Relaxed surfaces of SrCa2ZnCu2Si3 (Cmcm)

Miller indices refer to the conventional cell with roughly a = 12.1 Å, b = 7.0 Å, c = 8.6 Å. A slab's termination, or an adsorbate's site, needn't be the most stable one. Unless it was free, the lattice is the bulk crystal's, which may come from another functional.

A (312) slab (16 Ca, 16 Cu, 24 Si, 8 Sr and 8 Zn atoms), relaxed in LDA:
72
Lattice="11.0977 0 0 -0.0236 12.0456 0 0 0 24.5148" pbc="T T F"
Zn 9.516 1.99 7.792
Si 4.196 0.033 7.854
Cu 9.655 5.997 7.936
Si 4.113 7.978 7.92
Cu 9.537 10.055 7.937
Si 3.973 3.984 7.992
Sr 6.51 5.976 8.07
Sr 0.943 12.019 8.148
Ca 6.496 10.053 8.246
Ca 6.447 1.994 8.338
Ca 0.981 4.024 8.349
Ca 0.99 8.001 8.398
Cu 3.313 1.962 8.535
Si 9.005 8.024 8.531
Zn 3.326 10.032 8.525
Si 8.984 4.009 8.639
Cu 3.31 6.017 8.564
Si 8.875 12.025 8.642
Cu 7.489 0.009 10.415
Si 1.944 1.961 10.383
Cu 7.497 3.999 10.394
Si 1.996 6.05 10.419
Zn 7.494 8.018 10.389
Si 1.863 10.018 10.468
Sr 9.894 6.011 10.947
Ca 9.886 10.053 10.918
Sr 4.324 12.021 10.927
Ca 9.877 1.974 10.961
Ca 4.392 4.037 10.957
Ca 4.352 8.008 10.965
Si 6.785 2.035 11.327
Zn 1.221 3.976 11.369
Si 6.713 5.962 11.36
Cu 1.201 8.035 11.383
Si 6.741 10.045 11.351
Cu 1.168 12.036 11.355
Zn 5.281 2.027 13.146
Cu 5.278 10.014 13.132
Si 10.886 0.041 13.155
Si 10.815 3.968 13.188
Cu 5.31 6.012 13.159
Si 10.835 8.004 13.164
Ca 2.126 10.04 13.55
Ca 2.11 1.966 13.558
Ca 7.722 4.029 13.554
Sr 2.154 6.028 13.588
Ca 7.69 7.996 13.597
Sr 7.682 12.038 13.568
Si 4.616 8.031 14.047
Cu 10.102 2.004 14.12
Si 4.558 4.042 14.132
Cu 10.111 5.994 14.099
Zn 10.082 10.031 14.125
Si 4.482 11.998 14.096
Si 8.615 1.994 15.876
Si 8.701 6.024 15.873
Cu 3.189 4.041 15.979
Zn 3.152 8.017 15.99
Si 8.571 10.025 15.984
Cu 3.169 12.031 15.951
Ca 5.488 10.047 16.117
Ca 5.52 1.979 16.166
Ca 0.055 4.009 16.177
Ca 11.08 7.995 16.269
Sr 11.09 0.027 16.445
Sr 5.536 6.03 16.367
Si 2.528 2.019 16.523
Cu 7.945 0.006 16.579
Cu 8.039 7.994 16.578
Si 2.366 10.07 16.595
Zn 8.084 4.013 16.723
Si 2.306 5.97 16.661

A (011) slab (16 Ca, 16 Cu, 24 Si, 8 Sr and 8 Zn atoms), relaxed in LDA:
72
Lattice="11.1095 0 0 0 12.013 0 0 0 24.463" pbc="T T F"
Zn 1.971 6.006 7.791
Si 7.522 0 7.94
Cu 1.845 1.996 7.886
Si 7.485 3.924 7.855
Si 7.485 8.089 7.855
Cu 1.845 10.017 7.886
Sr 9.885 6.006 8.041
Sr 4.349 0 8.107
Ca 9.887 2.026 8.255
Ca 9.887 9.987 8.255
Ca 4.397 3.969 8.361
Ca 4.397 8.044 8.361
Si 1.203 0 8.519
Cu 6.722 1.982 8.543
Zn 6.698 6.006 8.471
Cu 6.722 10.031 8.543
Si 1.272 3.977 8.587
Si 1.272 8.036 8.587
Zn 10.906 0 10.387
Si 5.352 2.043 10.392
Cu 10.899 4.025 10.353
Si 5.317 6.006 10.422
Cu 10.899 7.988 10.353
Si 5.352 9.97 10.392
Sr 7.764 0 10.949
Ca 2.183 2.028 10.901
Ca 7.754 3.99 10.899
Sr 2.178 6.006 10.934
Ca 7.754 8.023 10.899
Ca 2.183 9.985 10.901
Zn 4.581 0 11.35
Si 10.156 2.094 11.337
Cu 4.601 3.988 11.343
Si 10.132 6.006 11.264
Cu 4.601 8.025 11.343
Si 10.156 9.919 11.337
Cu 8.69 2.018 13.12
Si 3.134 3.912 13.126
Zn 8.709 6.006 13.113
Si 3.134 8.101 13.126
Cu 8.69 9.995 13.12
Si 3.158 0 13.199
Sr 0.002 0 13.529
Sr 5.526 6.006 13.514
Ca 5.536 2.016 13.564
Ca 11.107 3.978 13.562
Ca 11.107 8.035 13.562
Ca 5.536 9.997 13.564
Si 7.973 0 14.041
Cu 2.391 1.981 14.11
Si 7.938 3.963 14.071
Zn 2.385 6.006 14.076
Si 7.938 8.05 14.071
Cu 2.391 10.032 14.11
Si 0.908 2.03 15.876
Cu 6.568 4.024 15.92
Si 0.978 6.006 15.944
Cu 6.568 7.989 15.92
Si 0.908 9.983 15.876
Zn 6.592 0 15.992
Ca 8.893 2.037 16.102
Ca 8.893 9.976 16.102
Ca 3.403 3.98 16.208
Ca 3.403 8.033 16.208
Sr 3.405 0 16.422
Sr 8.941 6.006 16.356
Si 5.768 6.006 16.523
Si 5.805 2.082 16.608
Cu 0.336 4.01 16.577
Cu 0.336 8.003 16.577
Si 5.805 9.931 16.608
Zn 0.209 0 16.672

A (001) slab (16 Ca, 16 Cu, 24 Si, 8 Sr and 8 Zn atoms), relaxed in LDA:
72
Lattice="6.942 0 0 0.0377 12.0455 0 0 0 32.7167" pbc="T T F"
Sr 6.946 12.011 7.936
Ca 6.939 4.054 8.215
Ca 0.058 7.998 8.222
Si 5.727 2.01 9.83
Zn 4.564 8.036 9.848
Cu 4.629 0.001 9.937
Zn 1.255 1.996 9.858
Si 2.378 4.065 9.898
Cu 1.168 6.018 9.949
Si 5.798 6 9.923
Cu 1.173 10.035 9.901
Si 5.789 10.046 9.892
Si 2.427 11.949 9.861
Cu 4.641 4.01 9.959
Si 2.249 8.047 10.018
Ca 3.518 1.988 12.031
Sr 0.054 12.042 12.047
Ca 6.934 4.025 12.074
Sr 3.483 6.021 12.063
Ca 6.966 8.016 12.107
Ca 3.474 10.054 12.055
Si 4.576 0.051 14.193
Si 1.152 1.983 14.195
Cu 5.796 2.005 14.18
Zn 2.323 4.001 14.199
Si 4.71 3.987 14.202
Cu 5.798 6.02 14.199
Si 1.117 6.064 14.217
Cu 2.334 8.028 14.204
Si 4.636 8.01 14.212
Si 1.253 10.017 14.21
Zn 5.808 10.031 14.2
Cu 2.352 12.044 14.196
Sr 0 0.005 16.36
Ca 3.504 1.993 16.353
Ca 6.927 4.03 16.364
Sr 3.49 6.018 16.357
Ca 0.05 8.016 16.364
Ca 3.477 10.053 16.353
Cu 4.634 0.003 18.517
Zn 1.167 2.022 18.518
Si 5.722 2.036 18.515
Si 2.338 4.039 18.522
Cu 4.635 4.018 18.537
Cu 1.176 6.024 18.521
Si 5.856 5.972 18.524
Zn 4.661 8.037 18.517
Si 2.275 8.051 18.507
Cu 1.193 10.041 18.513
Si 5.834 10.058 18.505
Si 2.411 12.005 18.5
Ca 3.498 1.997 20.642
Ca 3.504 10.052 20.61
Sr 0.007 0.001 20.654
Ca 6.914 4.035 20.686
Sr 3.473 6.026 20.67
Ca 0.053 8.015 20.662
Si 1.278 10.021 22.698
Cu 2.322 0.005 22.768
Si 4.634 0.023 22.794
Si 1.112 1.957 22.819
Cu 5.79 2.013 22.758
Cu 5.803 6.022 22.78
Cu 2.354 8.033 22.816
Si 4.681 8.022 22.825
Zn 2.234 4.027 22.858
Si 4.704 4.013 22.887
Si 1.101 6.119 22.856
Zn 5.906 10.032 22.869
Ca 3.493 1.969 24.502
Ca 3.47 10.07 24.495
Sr 3.523 6.057 24.781

A (112) slab (12 Ca, 12 Cu, 18 Si, 6 Sr and 6 Zn atoms), relaxed in LDA:
54
Lattice="6.942 0 0 0.0377 14.8345 0 0 0 25.9434" pbc="T T F"
Si 3.379 6.577 8.193
Cu 6.964 14.131 8.533
Ca 0.045 4.456 8.605
Ca 3.553 11.851 8.616
Cu 1.143 7.023 8.849
Zn 2.379 14.539 8.805
Si 5.732 7.177 8.922
Si 4.746 14.522 8.956
Sr 3.524 2.529 9.479
Sr 0.043 9.928 9.477
Zn 4.67 5.436 10.106
Si 1.186 12.817 10.059
Cu 5.786 12.757 10.104
Si 2.285 5.49 10.169
Ca 6.899 0.89 10.803
Ca 3.496 8.279 10.824
Cu 1.178 3.687 11.145
Si 5.84 3.666 11.199
Cu 2.328 11.08 11.152
Si 4.613 11.115 11.199
Ca 0.031 6.577 11.887
Ca 3.558 14.002 11.861
Si 2.339 2.049 12.309
Si 1.233 9.397 12.338
Cu 4.661 2.025 12.387
Zn 5.796 9.401 12.395
Sr 3.49 4.89 12.972
Sr 0.038 12.308 12.972
Zn 1.184 0.38 13.549
Si 5.747 0.384 13.606
Si 4.641 7.732 13.635
Cu 2.318 7.756 13.557
Ca 6.949 3.204 14.057
Ca 3.46 10.613 14.082
Si 1.139 6.115 14.744
Si 2.405 13.5 14.744
Cu 5.802 6.094 14.798
Cu 4.689 13.535 14.792
Ca 3.484 1.502 15.119
Ca 0.081 8.891 15.14
Zn 2.31 4.345 15.838
Si 4.694 4.291 15.775
Cu 1.231 11.858 15.839
Si 5.832 11.799 15.884
Sr 3.456 7.252 16.464
Sr 6.975 14.687 16.467
Si 1.248 2.604 17.022
Si 2.271 10.093 16.987
Cu 5.837 2.758 17.094
Zn 4.638 10.076 17.138
Ca 6.934 5.325 17.339
Ca 3.464 12.764 17.327
Cu 0.053 10.484 17.411
Si 3.601 3.204 17.75

A (101) slab (12 Ca, 12 Cu, 18 Si, 6 Sr and 6 Zn atoms), relaxed in LDA:
54
Lattice="6.9608 0 0 0 14.8081 0 0 0 25.9361" pbc="T T F"
Si 2.504 0.959 8
Zn 3.659 2.983 8.272
Ca 0.008 5.32 8.526
Ca 3.393 12.935 8.463
Cu 1.229 2.677 8.848
Si 4.653 10.154 8.994
Si 5.904 2.75 9.1
Cu 2.432 10.312 9.073
Sr 3.528 7.351 9.439
Sr 6.897 14.671 9.358
Si 2.339 4.405 9.96
Cu 4.659 4.449 10.001
Si 1.06 11.818 10.02
Cu 5.733 11.82 9.995
Ca 6.928 9.063 10.734
Ca 3.512 1.518 10.863
Si 5.782 6.1 11.149
Zn 1.173 6.159 11.145
Zn 2.3 13.519 11.176
Si 4.676 13.488 11.208
Ca 0.027 3.171 11.859
Ca 3.478 10.615 11.865
Si 2.331 7.832 12.328
Cu 4.667 7.76 12.344
Si 1.134 0.404 12.394
Cu 5.796 0.354 12.379
Sr 3.48 4.873 12.968
Sr 0 12.277 12.968
Si 5.826 9.342 13.542
Si 4.63 1.913 13.608
Cu 2.294 1.986 13.592
Cu 1.165 9.392 13.557
Ca 6.934 6.574 14.077
Ca 3.483 13.938 14.071
Si 2.285 11.066 14.728
Si 1.178 3.645 14.787
Zn 5.788 3.587 14.791
Zn 4.661 11.034 14.76
Ca 3.449 8.227 15.073
Ca 0.033 0.683 15.202
Cu 2.302 5.297 15.935
Cu 1.228 12.733 15.941
Si 5.901 12.736 15.916
Si 4.622 5.341 15.976
Sr 3.432 2.395 16.498
Sr 0.063 9.882 16.578
Si 1.057 6.995 16.836
Cu 4.529 14.242 16.863
Si 2.307 14.399 16.942
Cu 5.731 7.068 17.088
Ca 6.953 4.425 17.41
Ca 3.568 11.619 17.473
Zn 3.302 6.763 17.664
Si 4.457 8.786 17.936

A (334) slab (28 Ca, 28 Cu, 42 Si, 14 Sr and 14 Zn atoms), relaxed in LDA:
126
Lattice="6.942 0 0 0.0754 35.4272 0 0 0 24.3007" pbc="T T F"
Sr 0.028 8.371 7.625
Sr 0.128 25.982 7.635
Si 5.811 29.1 7.727
Si 5.824 5.523 7.828
Si 5.948 17.19 7.837
Si 1.294 23.093 7.769
Si 1.093 35.021 7.753
Ca 0.119 2.455 7.912
Si 1.171 11.425 7.882
Ca 0.094 14.239 7.857
Cu 1.177 16.943 7.949
Ca 6.957 20.06 7.927
Zn 5.955 22.889 7.929
Zn 1.167 28.884 7.916
Ca 6.841 31.938 7.875
Cu 5.878 34.661 7.939
Cu 1.071 5.243 7.993
Cu 5.901 11.179 7.977
Sr 3.48 0.962 9.139
Zn 4.718 3.965 9.135
Cu 2.287 9.874 9.102
Cu 4.762 15.738 9.097
Sr 3.517 18.655 9.14
Cu 4.809 27.557 9.076
Zn 2.28 33.472 9.064
Si 4.538 9.81 9.173
Si 2.5 15.669 9.234
Cu 2.267 21.63 9.161
Si 2.549 27.472 9.233
Si 2.356 3.937 9.27
Ca 3.496 6.863 9.287
Ca 3.524 12.737 9.287
Si 4.564 21.591 9.251
Ca 3.481 24.548 9.282
Ca 3.597 30.456 9.301
Si 4.626 33.397 9.312
Si 1.286 8.409 10.625
Zn 5.822 8.384 10.609
Zn 1.217 14.3 10.637
Si 5.738 14.336 10.632
Cu 1.243 26.138 10.608
Si 5.861 26.119 10.58
Si 1.233 31.998 10.638
Cu 1.182 2.517 10.662
Si 5.833 2.456 10.698
Si 1.166 20.231 10.666
Cu 5.813 20.227 10.656
Cu 5.837 32.04 10.656
Ca 6.968 35.003 10.744
Ca 0.069 5.483 10.775
Sr 6.948 11.363 10.782
Ca 0.039 17.287 10.757
Ca 0.086 23.194 10.77
Sr 0.084 29.074 10.761
Si 2.317 1.123 12.106
Cu 4.623 1.113 12.142
Ca 3.507 10.002 12.133
Si 2.311 24.81 12.148
Zn 4.689 24.797 12.136
Ca 3.511 27.729 12.131
Cu 2.391 30.661 12.133
Si 4.654 30.7 12.119
Sr 3.49 4.096 12.15
Cu 2.356 7.079 12.158
Si 4.662 7.069 12.194
Si 2.401 12.918 12.182
Cu 4.664 12.957 12.168
Ca 3.544 15.889 12.169
Zn 2.366 18.822 12.164
Si 4.744 18.809 12.153
Sr 3.528 21.809 12.15
Ca 3.548 33.617 12.168
Ca 6.91 2.708 13.525
Sr 6.971 14.544 13.539
Ca 6.97 20.424 13.531
Ca 0.074 26.331 13.544
Sr 0.107 32.256 13.519
Si 1.147 5.735 13.603
Cu 5.798 5.674 13.638
Ca 0.087 8.615 13.556
Cu 1.218 11.579 13.645
Cu 1.242 23.392 13.645
Si 5.889 23.388 13.635
Si 5.822 11.621 13.663
Si 1.194 17.5 13.72
Cu 5.812 17.48 13.692
Si 1.317 29.282 13.669
Zn 5.838 29.318 13.663
Zn 1.233 35.235 13.692
Si 5.769 35.209 13.676
Ca 3.483 1.329 15.014
Si 4.624 4.254 15.031
Si 2.429 10.221 14.989
Ca 3.458 13.162 15
Ca 3.574 19.07 15.019
Ca 3.531 30.882 15.014
Si 4.506 16.147 15.067
Si 2.491 22.027 15.05
Cu 4.788 21.988 15.139
Si 4.555 27.95 15.066
Si 2.517 33.808 15.128
Zn 2.262 4.226 15.166
Sr 3.499 7.229 15.161
Zn 4.775 10.146 15.237
Cu 2.246 16.061 15.225
Sr 3.538 24.964 15.161
Cu 2.293 27.88 15.204
Cu 4.768 33.745 15.199
Cu 5.909 2.948 16.308
Cu 1.154 32.439 16.323
Ca 6.861 5.736 16.389
Cu 1.177 8.957 16.361
Ca 0.214 11.68 16.425
Zn 5.888 14.734 16.385
Zn 1.1 20.729 16.371
Ca 0.098 23.558 16.374
Cu 5.878 26.675 16.351
Ca 6.961 29.38 16.444
Si 5.884 32.193 16.418
Si 1.156 2.669 16.472
Si 5.962 8.598 16.548
Si 5.761 20.525 16.532
Si 1.107 26.428 16.463
Si 1.244 14.518 16.573
Sr 6.927 17.636 16.666
Sr 0.085 35.247 16.676
